Relaxed structures: P42/mnm MgF2(110) on R-3 In6WO12(12-3-1)

4 cells of MgF2(110) on 1 of In6WO12(12-3-1), with [001] along [1-10-1]; the film is strained by +3.2% and −2.1% in the plane and −0.7% along its normal. The learned potential PET-MAD placed the film on the substrate, for up to three pairs of terminations. DFT then relaxed up to 6 Å on each side of the interface, with the rest of the substrate held and the rest of the film rigid, and the same atoms of each slab alone.

The interface (96 F, 42 In, 48 Mg, 84 O and 7 W atoms), relaxed in r2SCAN+rVV10:
277
Lattice="6.2417 0 0 -2.9482 12.711 0 0 0 53.76" pbc="T T F"
O -0.431 6.376 6.7
O 5.172 1.593 7.624
O 1.932 10.654 7.787
O 2.104 3.28 7.884
O 1.593 7.755 8
O -0.891 8.849 8.013
W -0.068 7.033 8.237
In 3.256 9.074 8.361
In 2.853 12.508 8.469
In 0.138 3.16 8.564
In 2.863 5.114 8.675
In 0.065 10.639 8.684
In 3.344 1.875 8.792
O 0.657 5.328 8.921
O 4.224 6.687 8.867
O -1.967 11.101 9.056
O 4.473 3.673 9.236
O 0.896 12.63 9.42
O 0.83 1.267 9.549
O 0.077 7.435 10.427
O 3.109 8.874 10.419
O 2.822 5.248 10.773
O 0.093 10.404 10.796
O 2.838 2.135 10.963
O 0.363 3.426 11.091
In 4.123 7.124 11.133
In 4.28 3.759 11.34
In -1.958 10.511 11.322
W 1 1.67 11.461
In 0.913 5.644 11.478
In 0.893 12.363 11.544
In 1.245 8.908 11.641
O 5.471 1.137 11.85
O -1.31 12.569 11.762
O -1.094 5.585 12.133
O 2.408 10.864 12.12
O 2.165 7.231 12.44
O -1.398 8.668 12.536
O 1.348 2.013 13.292
O 4.108 3.405 13.35
O 1.089 5.033 13.701
O 0.849 12.514 13.658
O 0.811 9.428 13.842
O -1.622 10.76 14.078
In 4.968 1.659 14.16
In 2.341 10.97 14.244
In -0.943 5.086 14.258
W -0.983 8.967 14.368
In 1.925 0.137 14.478
In 1.935 6.965 14.493
In 2.257 3.564 14.576
O -0.344 7.174 14.658
O 3.465 8.506 14.894
O 6.135 0.19 15.035
O 3.428 5.421 15.079
O 3.117 1.819 15.386
O -0.365 3.21 15.445
O -0.617 9.305 16.228
O 2.143 10.696 16.286
O 1.831 7.094 16.594
O -0.876 12.325 16.637
O 1.794 4.008 16.778
O -0.639 5.34 17.014
In 3.002 8.95 17.097
In 3.324 5.55 17.18
In 3.334 12.378 17.194
W 0 3.548 17.305
In 2.918 1.545 17.429
In -0.04 7.429 17.415
In 0.291 10.856 17.512
O 0.639 1.755 17.595
O 4.448 3.087 17.831
O 4.41 0.001 18.015
O 4.17 7.481 17.972
O 1.151 9.11 18.323
O -2.331 10.501 18.381
O 0.365 3.885 19.165
O 3.125 5.277 19.223
O 2.814 1.674 19.53
O 0.107 6.905 19.574
O -0.172 11.3 19.715
In 3.985 3.531 20.033
O -2.605 12.632 19.951
In 4.307 0.131 20.116
In 4.316 6.958 20.131
W -1.965 10.839 20.241
In 0.943 2.009 20.351
In 1.274 5.436 20.449
In 0.952 8.836 20.366
O -1.326 9.046 20.531
O 2.482 10.378 20.767
O 5.152 2.062 20.908
O 2.445 7.293 20.951
O 2.134 3.691 21.259
O 4.894 5.082 21.317
O -1.589 11.163 22.077
O 1.111 12.591 22.167
O 1.089 1.509 22.492
O 0.872 8.93 22.477
O 0.801 5.956 22.745
O -1.645 7.204 22.856
In 2.023 10.867 22.959
In 5.28 1.49 23.075
W -0.941 5.4 23.142
In 2.398 7.432 23.077
In 1.937 3.347 23.301
In -1.015 9.265 23.254
O -0.354 3.635 23.423
In 2.139 0.004 23.465
O 3.412 4.948 23.565
O 3.183 9.355 23.802
O 3.428 1.898 23.933
O 0.144 10.949 24.12
O 3.094 12.395 24.175
O -0.795 5.747 25.062
O 2.324 7.082 25.261
O 1.763 3.624 25.433
O -0.956 8.633 25.464
O 1.839 0.562 25.65
In 3.17 5.27 25.649
O 5.557 1.799 25.867
In 3.303 9.059 25.959
In 3.301 2.043 26.056
In -0.006 10.666 26.146
W 6.207 0.036 26.216
In 0.4 7.317 26.319
O -2.081 10.954 26.325
In -0.075 3.916 26.381
O 1.559 12.097 26.51
O 1.404 9.239 26.601
O 4.122 3.917 26.807
O 0.63 5.605 27.448
O 0.396 0.244 27.92
F 3.549 8.539 28.207
F 3.314 1.875 28.268
F 0.307 2.757 28.296
F 0.174 8.262 28.423
F -1.08 10.656 29.305
F 1.954 10.662 29.332
Mg 0.369 5.526 29.44
Mg 1.883 8.691 29.388
Mg 4.957 2.329 29.504
F 1.979 4.248 29.544
F 4.961 4.273 29.54
Mg 1.821 2.296 29.561
F 2.001 6.753 29.623
Mg -1.258 8.663 29.618
Mg -2.672 11.942 29.602
F -1.306 6.703 29.687
F 4.886 0.4 29.825
Mg 3.456 5.464 29.753
Mg 0.45 11.873 29.753
F 1.912 0.378 29.964
F 0.265 2.323 30.821
F 3.421 2.42 30.822
F 0.373 8.805 30.83
F 3.425 8.805 30.804
F 0.347 5.46 31.502
F 3.446 5.436 31.64
F -2.71 11.725 31.555
F 0.435 11.669 31.634
F 1.845 1.038 32.797
F 4.952 1.035 32.796
Mg 0.285 2.285 32.805
Mg 3.411 2.309 32.803
F 1.843 3.531 32.837
F 4.992 3.537 32.845
Mg -1.206 5.47 32.825
Mg 1.871 5.467 32.838
F -1.199 7.41 32.755
F 1.913 7.403 32.787
Mg 3.479 8.649 32.807
Mg 0.376 8.668 32.807
F -1.197 9.883 32.858
F 1.95 9.885 32.9
Mg -1.15 11.814 32.85
Mg 1.99 11.81 32.865
F 0.33 5.479 34.102
F 3.451 5.479 34.102
F -2.705 11.835 34.102
F 0.416 11.835 34.102
F 0.287 2.296 34.795
F 3.407 2.296 34.795
F 0.373 8.652 34.795
F 3.494 8.652 34.795
F 1.814 0.368 36.063
F 4.935 0.368 36.063
Mg 1.847 2.299 36.059
Mg 4.968 2.299 36.059
F 1.88 4.229 36.055
F 5.001 4.229 36.055
Mg 0.33 5.477 36.059
Mg 3.451 5.477 36.059
F -1.221 6.724 36.063
F 1.9 6.724 36.063
Mg -1.188 8.654 36.059
Mg 1.933 8.654 36.059
F -1.154 10.585 36.055
F 1.967 10.585 36.055
Mg -2.705 11.832 36.059
Mg 0.416 11.832 36.059
F 0.287 2.301 37.324
F 3.408 2.301 37.324
F 0.373 8.657 37.324
F 3.494 8.657 37.324
F 0.33 5.474 38.017
F 3.451 5.474 38.017
F -2.705 11.829 38.017
F 0.416 11.829 38.017
F 1.837 1.052 39.277
F 4.958 1.052 39.277
Mg 0.286 2.299 39.281
Mg 3.407 2.299 39.281
F 1.857 3.546 39.285
F 4.978 3.546 39.285
Mg -1.231 5.477 39.281
Mg 1.89 5.477 39.281
F -1.197 7.407 39.277
F 1.924 7.407 39.277
Mg 0.373 8.654 39.281
Mg 3.494 8.654 39.281
F -1.178 9.902 39.285
F 1.943 9.902 39.285
Mg -1.144 11.832 39.281
Mg 1.977 11.832 39.281
F 0.33 5.479 40.546
F 3.451 5.479 40.546
F -2.705 11.835 40.546
F 0.416 11.835 40.546
F 0.287 2.296 41.239
F 3.407 2.296 41.239
F 0.373 8.652 41.239
F 3.494 8.652 41.239
F 1.814 0.374 42.52
F 4.935 0.374 42.52
Mg 1.847 2.3 42.467
Mg 4.968 2.3 42.467
F 1.881 4.226 42.511
F 5.002 4.226 42.511
F -1.22 6.729 42.52
F 1.9 6.729 42.52
Mg -1.188 8.656 42.467
Mg 1.933 8.656 42.467
F -1.153 10.581 42.511
F 1.967 10.581 42.511
Mg 0.33 5.476 42.553
Mg 3.45 5.476 42.553
Mg -2.705 11.832 42.553
Mg 0.416 11.832 42.553
F 0.287 2.304 43.749
F 3.408 2.304 43.749
F 0.373 8.66 43.749
F 3.494 8.66 43.749
F 0.328 5.47 44.517
F 3.449 5.47 44.517
F -2.707 11.826 44.517
F 0.414 11.826 44.517
Mg 0.289 2.298 45.651
Mg 3.41 2.298 45.651
Mg 0.375 8.654 45.651
Mg 3.496 8.654 45.651
F 1.839 1.099 45.855
F 4.96 1.099 45.855
F 1.859 3.495 45.869
F 4.98 3.495 45.869
Mg -1.231 5.476 45.923
Mg 1.89 5.476 45.923
F -1.196 7.455 45.855
F 1.925 7.455 45.855
F -1.175 9.851 45.869
F 1.946 9.851 45.869
Mg -1.145 11.831 45.923
Mg 1.976 11.831 45.923
F 0.328 5.481 47.045
F 3.449 5.481 47.045
F -2.706 11.837 47.045
F 0.415 11.837 47.045

The strained slab of P42/mnm MgF2(110) alone (96 F and 48 Mg atoms), relaxed in r2SCAN+rVV10:
144
Lattice="6.2417 0 0 -2.9482 12.711 0 0 0 32" pbc="T T F"
F 0.279 2.27 6.627
F 3.4 2.271 6.627
F 0.365 8.626 6.627
F 3.486 8.626 6.626
Mg 1.84 2.299 7.731
Mg 4.96 2.3 7.731
Mg -1.195 8.655 7.731
Mg 1.926 8.655 7.731
F 1.808 0.323 7.848
F 4.928 0.324 7.848
F 1.873 4.281 7.779
F 4.995 4.281 7.779
F -1.227 6.679 7.847
F 1.894 6.678 7.847
F -1.161 10.637 7.78
F 1.96 10.636 7.78
Mg 0.323 5.477 8.009
Mg 3.444 5.477 8.009
Mg -2.711 11.833 8.009
Mg 0.41 11.833 8.009
F 0.28 2.327 9.155
F 3.401 2.327 9.155
F 0.366 8.682 9.155
F 3.487 8.682 9.155
F 0.324 5.46 9.916
F 3.445 5.46 9.916
F -2.711 11.816 9.916
F 0.41 11.816 9.916
F 1.832 1.046 11.145
F 4.952 1.046 11.145
Mg 0.281 2.301 11.117
Mg 3.402 2.301 11.117
F -1.203 7.402 11.145
F 1.918 7.402 11.145
Mg 0.367 8.656 11.116
Mg 3.488 8.656 11.116
F 1.851 3.548 11.168
F 4.972 3.548 11.168
Mg -1.236 5.475 11.2
Mg 1.885 5.475 11.2
F -1.184 9.904 11.169
F 1.937 9.904 11.169
Mg -1.15 11.83 11.2
Mg 1.971 11.83 11.2
F 0.324 5.481 12.432
F 3.445 5.481 12.432
F -2.71 11.836 12.432
F 0.411 11.836 12.432
F 0.281 2.298 13.125
F 3.402 2.298 13.125
F 0.367 8.653 13.125
F 3.488 8.653 13.125
F 1.808 0.37 14.393
F 4.929 0.37 14.393
Mg 1.841 2.301 14.39
Mg 4.962 2.301 14.39
F 1.875 4.231 14.386
F 4.996 4.231 14.386
Mg 0.324 5.478 14.39
Mg 3.445 5.478 14.39
F -1.227 6.726 14.393
F 1.894 6.726 14.393
Mg -1.193 8.656 14.39
Mg 1.928 8.656 14.39
F -1.16 10.587 14.386
F 1.961 10.587 14.386
Mg -2.711 11.834 14.39
Mg 0.41 11.834 14.39
F 0.281 2.303 15.654
F 3.402 2.303 15.654
F 0.367 8.659 15.654
F 3.488 8.659 15.654
F 0.324 5.476 16.347
F 3.445 5.476 16.347
F -2.711 11.831 16.347
F 0.41 11.831 16.347
F 1.832 1.053 17.607
F 4.952 1.053 17.607
Mg 0.281 2.3 17.611
Mg 3.402 2.3 17.611
F 1.851 3.548 17.615
F 4.972 3.548 17.615
Mg -1.236 5.478 17.611
Mg 1.884 5.478 17.611
F -1.203 7.409 17.607
F 1.918 7.409 17.607
Mg 0.367 8.656 17.611
Mg 3.488 8.656 17.611
F -1.183 9.903 17.615
F 1.938 9.903 17.615
Mg -1.15 11.834 17.611
Mg 1.971 11.834 17.611
F 0.324 5.481 18.876
F 3.445 5.481 18.876
F -2.71 11.836 18.876
F 0.411 11.836 18.876
F 0.281 2.298 19.569
F 3.402 2.298 19.569
F 0.367 8.653 19.569
F 3.488 8.653 19.569
Mg 1.841 2.302 20.797
Mg 4.962 2.302 20.797
F 1.875 4.227 20.841
F 4.996 4.227 20.841
Mg -1.193 8.657 20.797
Mg 1.928 8.657 20.797
F -1.159 10.583 20.841
F 1.962 10.583 20.841
F 1.808 0.376 20.85
F 4.929 0.376 20.85
Mg 0.324 5.478 20.883
Mg 3.445 5.478 20.883
F -1.226 6.731 20.85
F 1.895 6.731 20.85
Mg -2.711 11.834 20.883
Mg 0.41 11.834 20.883
F 0.281 2.306 22.08
F 3.402 2.306 22.08
F 0.367 8.662 22.08
F 3.488 8.662 22.08
F 0.322 5.472 22.847
F 3.443 5.472 22.847
F -2.712 11.828 22.847
F 0.409 11.828 22.847
Mg 0.283 2.3 23.982
Mg 3.404 2.3 23.982
Mg 0.369 8.655 23.982
Mg 3.49 8.655 23.982
F 1.833 1.101 24.185
F 4.954 1.101 24.185
F 1.854 3.497 24.199
F 4.974 3.497 24.199
F -1.201 7.457 24.185
F 1.92 7.457 24.185
F -1.181 9.853 24.199
F 1.94 9.853 24.199
Mg -1.237 5.477 24.254
Mg 1.884 5.477 24.254
Mg -1.151 11.833 24.254
Mg 1.97 11.833 24.254
F 0.322 5.483 25.375
F 3.443 5.483 25.375
F -2.712 11.838 25.375
F 0.409 11.838 25.375

The interface (96 F, 42 In, 48 Mg, 84 O and 7 W atoms), relaxed in r2SCAN+rVV10:
277
Lattice="6.2417 0 0 -2.9482 12.711 0 0 0 53.76" pbc="T T F"
O 5.313 1.562 7.118
O 2.063 0.009 7.303
O 1.967 10.761 7.423
O 2.06 3.166 7.584
O -0.971 8.736 7.711
O 1.518 7.825 7.766
In 3.235 12.528 7.93
In 3.368 1.566 7.967
O 4.441 6.34 8.145
In 3.173 9.209 8.104
In 0.099 3.088 8.249
O 0.679 5.397 8.151
W -0.092 7.149 8.302
In 0.049 11.086 8.281
In 2.897 4.907 8.354
O 4.413 3.461 8.922
O -2.019 10.922 8.969
O 4.152 0.011 9.239
O 0.568 1.261 9.454
O 0.017 7.38 10.097
O 3.108 8.692 10.145
O 2.845 5.299 10.416
O 0.187 10.427 10.475
O 0.373 3.503 10.716
O 2.759 2.209 10.773
In -1.866 10.454 11.033
In 4.437 3.539 11.055
In 3.959 7.041 11.095
W 1.108 1.594 11.195
In 1.084 12.427 11.276
In 0.981 5.431 11.36
In 1.324 9.022 11.425
O -1.287 12.551 11.501
O 5.418 1.33 11.771
O -1.075 5.567 11.871
O 2.508 10.824 11.901
O 2.037 7.22 12.194
O -1.365 8.629 12.276
O 1.348 2.013 13.062
O 4.108 3.405 13.12
O 0.849 12.514 13.428
O 1.089 5.033 13.471
O 0.811 9.428 13.612
O -1.622 10.76 13.848
In 4.968 1.659 13.931
In -0.943 5.086 14.028
In 2.341 10.97 14.014
W -0.983 8.967 14.138
In 1.925 0.137 14.249
In 2.257 3.564 14.346
In 1.935 6.965 14.263
O -0.344 7.174 14.429
O 3.465 8.506 14.665
O 6.135 0.19 14.806
O 3.428 5.421 14.849
O 3.117 1.819 15.157
O -0.365 3.21 15.215
O -0.617 9.305 15.998
O 2.143 10.696 16.057
O 1.831 7.094 16.364
O -0.876 12.325 16.408
O 1.794 4.008 16.549
O -0.639 5.34 16.785
In 3.002 8.95 16.867
In 3.324 5.55 16.95
In 3.334 12.378 16.965
W 0 3.548 17.075
In 2.918 1.545 17.199
In -0.04 7.429 17.185
In 0.291 10.856 17.283
O 0.639 1.755 17.365
O 4.448 3.087 17.601
O 4.17 7.481 17.742
O 4.41 0.001 17.785
O 1.151 9.11 18.093
O -2.331 10.501 18.151
O 0.365 3.885 18.935
O 3.125 5.277 18.993
O 2.814 1.674 19.301
O 0.107 6.905 19.344
O -0.172 11.3 19.485
O -2.605 12.632 19.721
In 3.985 3.531 19.803
In 4.307 0.131 19.887
In 4.316 6.958 19.901
W -1.965 10.839 20.011
In 0.943 2.009 20.122
In 0.952 8.836 20.136
In 1.274 5.436 20.219
O -1.326 9.046 20.302
O 2.482 10.378 20.537
O 5.152 2.062 20.679
O 2.445 7.293 20.722
O 2.134 3.691 21.029
O 4.894 5.082 21.088
O -1.574 11.201 21.874
O 1.3 12.588 21.994
O 0.767 8.974 22.24
O 1.043 1.469 22.315
O 0.837 5.802 22.333
O -1.572 7.264 22.638
In 1.988 10.743 22.732
In 5.266 1.7 22.797
In 2.212 7.385 22.849
W -1.06 5.514 22.933
In 2.321 0.08 23.15
In 1.87 3.509 23.069
In -1.071 9.388 23.132
O -0.337 3.649 23.333
O 3.466 4.992 23.478
O 3.402 1.946 23.617
O 3.128 9.244 23.566
O 0.21 11.074 23.985
O 3.195 11.949 24.262
O -0.455 5.817 24.646
O 1.954 7.071 24.896
O 1.803 3.548 25.184
O -1.014 9.03 25.298
O 1.92 0.545 25.406
O 5.617 1.684 25.455
In 3.331 2.085 25.76
In -0.125 3.953 25.799
In 2.85 5.38 25.831
In 3.254 8.587 25.851
W -2.888 12.689 25.863
In 0.088 7.32 26.114
In 0.052 10.79 26.051
O 1.427 9.302 26.379
O 4.187 3.866 26.458
O 4.195 6.795 26.582
O 1.774 12.147 26.613
O 0.92 5.42 27.002
O -1.886 11.462 26.971
F 0.661 1.716 27.819
F 3.7 1.678 27.89
F 3.879 8.797 28.105
F 0.61 7.857 28.174
F -0.77 3.854 28.989
F 2.316 3.853 28.984
Mg 0.784 5.246 29.014
Mg -2.231 11.321 29.036
Mg 5.372 1.915 29.11
F -0.509 10.233 29.071
Mg 2.188 1.902 29.163
Mg 3.9 5.043 29.192
F 2.462 6.37 29.212
Mg 2.28 8.329 29.209
F 2.282 10.274 29.215
F 2.499 12.701 29.244
Mg -0.861 8.287 29.336
Mg 0.9 11.586 29.329
F -0.71 12.674 29.251
F -0.906 6.321 29.354
F 0.675 1.986 30.426
F 3.819 1.954 30.408
F 0.771 8.315 30.541
F 3.84 8.342 30.534
F 3.861 4.963 31.148
F 0.773 5.062 31.079
F -2.255 11.342 31.102
F 0.841 11.452 31.221
F 2.246 0.645 32.385
F 5.386 0.641 32.386
Mg 0.702 1.896 32.411
Mg 3.826 1.892 32.408
F 2.269 3.125 32.431
F 5.398 3.13 32.434
Mg -0.798 5.061 32.392
Mg 2.303 5.057 32.409
F -0.793 6.992 32.409
F 2.34 6.988 32.431
Mg -0.735 11.416 32.436
Mg 2.422 11.413 32.425
Mg 0.789 8.241 32.462
Mg 3.898 8.246 32.463
F -0.765 9.485 32.468
F 2.351 9.491 32.49
F 0.75 5.065 33.699
F 3.871 5.065 33.699
F -2.285 11.42 33.699
F 0.836 11.42 33.699
F 0.706 1.882 34.392
F 3.827 1.882 34.392
F 0.793 8.237 34.392
F 3.914 8.237 34.392
Mg 2.267 1.884 35.657
Mg 5.388 1.884 35.657
F -0.821 3.815 35.653
F 2.3 3.815 35.653
Mg 0.749 5.062 35.657
Mg 3.87 5.062 35.657
F -0.801 6.309 35.66
F 2.32 6.309 35.66
Mg -0.768 8.24 35.657
Mg 2.353 8.24 35.657
F -0.734 10.17 35.653
F 2.387 10.17 35.653
Mg -2.285 11.417 35.657
Mg 0.836 11.417 35.657
F -0.715 12.665 35.66
F 2.406 12.665 35.66
F 0.706 1.887 36.921
F 3.827 1.887 36.921
F 0.793 8.242 36.921
F 3.914 8.242 36.921
F 0.75 5.059 37.614
F 3.87 5.059 37.614
F -2.285 11.415 37.614
F 0.836 11.415 37.614
F 2.257 0.637 38.874
F 5.378 0.637 38.874
Mg 0.706 1.884 38.879
Mg 3.827 1.884 38.879
F 2.277 3.131 38.882
F 5.398 3.131 38.882
Mg -0.811 5.062 38.879
Mg 2.31 5.062 38.879
F -0.777 6.993 38.874
F 2.343 6.993 38.874
Mg 0.793 8.24 38.879
Mg 3.914 8.24 38.879
F -0.758 9.487 38.882
F 2.363 9.487 38.882
Mg -0.725 11.418 38.879
Mg 2.396 11.418 38.879
F 0.75 5.065 40.143
F 3.871 5.065 40.143
F -2.285 11.42 40.143
F 0.836 11.42 40.143
F 0.706 1.882 40.836
F 3.827 1.882 40.836
F 0.793 8.237 40.836
F 3.914 8.237 40.836
Mg 2.267 1.885 42.065
Mg 5.388 1.885 42.065
F -0.82 3.811 42.108
F 2.301 3.811 42.108
Mg 0.749 5.062 42.15
Mg 3.87 5.062 42.15
F -0.801 6.315 42.117
F 2.32 6.315 42.117
Mg -0.768 8.241 42.065
Mg 2.353 8.241 42.065
F -0.734 10.167 42.108
F 2.387 10.167 42.108
Mg -2.285 11.417 42.15
Mg 0.836 11.417 42.15
F -0.714 12.67 42.117
F 2.406 12.67 42.117
F 0.707 1.89 43.347
F 3.827 1.89 43.347
F 0.793 8.246 43.347
F 3.914 8.246 43.347
F 0.748 5.056 44.114
F 3.869 5.056 44.114
F -2.287 11.411 44.114
F 0.834 11.411 44.114
Mg 0.708 1.884 45.249
Mg 3.829 1.884 45.249
Mg 0.795 8.239 45.249
Mg 3.916 8.239 45.249
F 2.259 0.685 45.452
F 5.38 0.685 45.452
F 2.279 3.081 45.466
F 5.4 3.081 45.466
Mg -0.811 5.061 45.521
Mg 2.309 5.061 45.521
F -0.776 7.04 45.452
F 2.345 7.04 45.452
F -0.755 9.436 45.466
F 2.365 9.436 45.466
Mg -0.725 11.417 45.521
Mg 2.396 11.417 45.521
F 0.748 5.066 46.642
F 3.869 5.066 46.642
F -2.287 11.422 46.642
F 0.834 11.422 46.642
